Relaxed structures: Cs3Rb2AuBi2

One point defect at a time was put into Cs3Rb2AuBi2: Rb vacancy; Cs vacancy (next to 6 Bi, 2 Cs and 6 Rb). The perfect cell has 32 atoms. Its lattice was held, and the atoms relaxed.

Cs3Rb2AuBi2 (R-3m), relaxed in r2SCAN:
{"group": "R-3m", "cell": {"a": 6.437, "c": 30.383}, "sites": [["Au", "3b", 0, 0, 0.5], ["Bi", "6c", 0, 0, 0.4093], ["Cs", "3a", 0, 0, 0], ["Cs", "6c", 0, 0, 0.1389], ["Rb", "6c", 0, 0, 0.2842]]}

A neutral Rb vacancy in Cs3Rb2AuBi2 (R-3m), 32-atom cell, spin-polarized, relaxed in r2SCAN:
{"group": "R3m", "cell": {"a": 12.874, "c": 30.383}, "sites": [["Au", "3a", 0, 0, 0.5005], ["Au", "9b", 0.003, 0.5015, 0.5006], ["Bi", "3a", 0, 0, 0.4108], ["Bi", "3a", 0, 0, 0.5903], ["Bi", "9b", 0.0059, 0.5029, 0.5905], ["Bi", "9b", 0.1683, 0.3367, 0.744], ["Cs", "3a", 0, 0, 0.0016], ["Cs", "3a", 0, 0, 0.1534], ["Cs", "3a", 0, 0, 0.8618], ["Cs", "9b", 0.0609, 0.5304, 0.9908], ["Cs", "9b", 0.1686, 0.3371, 0.4697], ["Cs", "9b", 0.1693, 0.3386, 0.1941], ["Rb", "3a", 0, 0, 0.7113], ["Rb", "9b", 0.0049, 0.5024, 0.7181], ["Rb", "9b", 0.0078, 0.5039, 0.2876]]}

A neutral Rb vacancy in Cs3Rb2AuBi2 (R-3m), 32-atom cell, spin-polarized, relaxed in PBEsol:
{"group": "R3m", "cell": {"a": 12.678, "c": 29.999}, "sites": [["Au", "3a", 0, 0, 0.5001], ["Au", "9b", 0.0027, 0.5014, 0.5008], ["Bi", "3a", 0, 0, 0.4098], ["Bi", "3a", 0, 0, 0.5905], ["Bi", "9b", 0.0051, 0.5026, 0.5913], ["Bi", "9b", 0.1682, 0.3363, 0.7437], ["Cs", "3a", 0, 0, 0.0013], ["Cs", "3a", 0, 0, 0.1518], ["Cs", "3a", 0, 0, 0.8627], ["Cs", "9b", 0.0633, 0.5317, 0.9907], ["Cs", "9b", 0.1683, 0.3366, 0.4681], ["Cs", "9b", 0.1697, 0.3394, 0.1954], ["Rb", "3a", 0, 0, 0.711], ["Rb", "9b", 0.005, 0.5025, 0.7192], ["Rb", "9b", 0.0084, 0.5042, 0.2872]]}

A neutral Cs vacancy (next to 6 Bi, 2 Cs and 6 Rb) in Cs3Rb2AuBi2 (R-3m), 32-atom cell, spin-polarized, relaxed in r2SCAN:
{"group": "R-3m", "cell": {"a": 12.874, "c": 30.383}, "sites": [["Au", "3b", 0, 0, 0.5], ["Au", "9d", 0, 0.5, 0.5], ["Bi", "6c", 0, 0, 0.4094], ["Bi", "18h", 0.0092, 0.5046, 0.4103], ["Cs", "6c", 0, 0, 0.131], ["Cs", "9e", 0, 0.5, 0], ["Cs", "18h", 0.0001, 0.5, 0.8606], ["Rb", "6c", 0, 0, 0.285], ["Rb", "18h", 0.0224, 0.5112, 0.712]]}

A neutral Cs vacancy (next to 6 Bi, 2 Cs and 6 Rb) in Cs3Rb2AuBi2 (R-3m), 32-atom cell, spin-polarized, relaxed in PBEsol:
{"group": "R-3m", "cell": {"a": 12.678, "c": 29.999}, "sites": [["Au", "3b", 0, 0, 0.5], ["Au", "9d", 0, 0.5, 0.5], ["Bi", "6c", 0, 0, 0.4089], ["Bi", "18h", 0.0093, 0.5046, 0.4098], ["Cs", "6c", 0, 0, 0.13], ["Cs", "9e", 0, 0.5, 0], ["Cs", "18h", 0.0001, 0.5001, 0.1382], ["Rb", "6c", 0, 0, 0.2842], ["Rb", "18h", 0.0226, 0.5113, 0.7125]]}
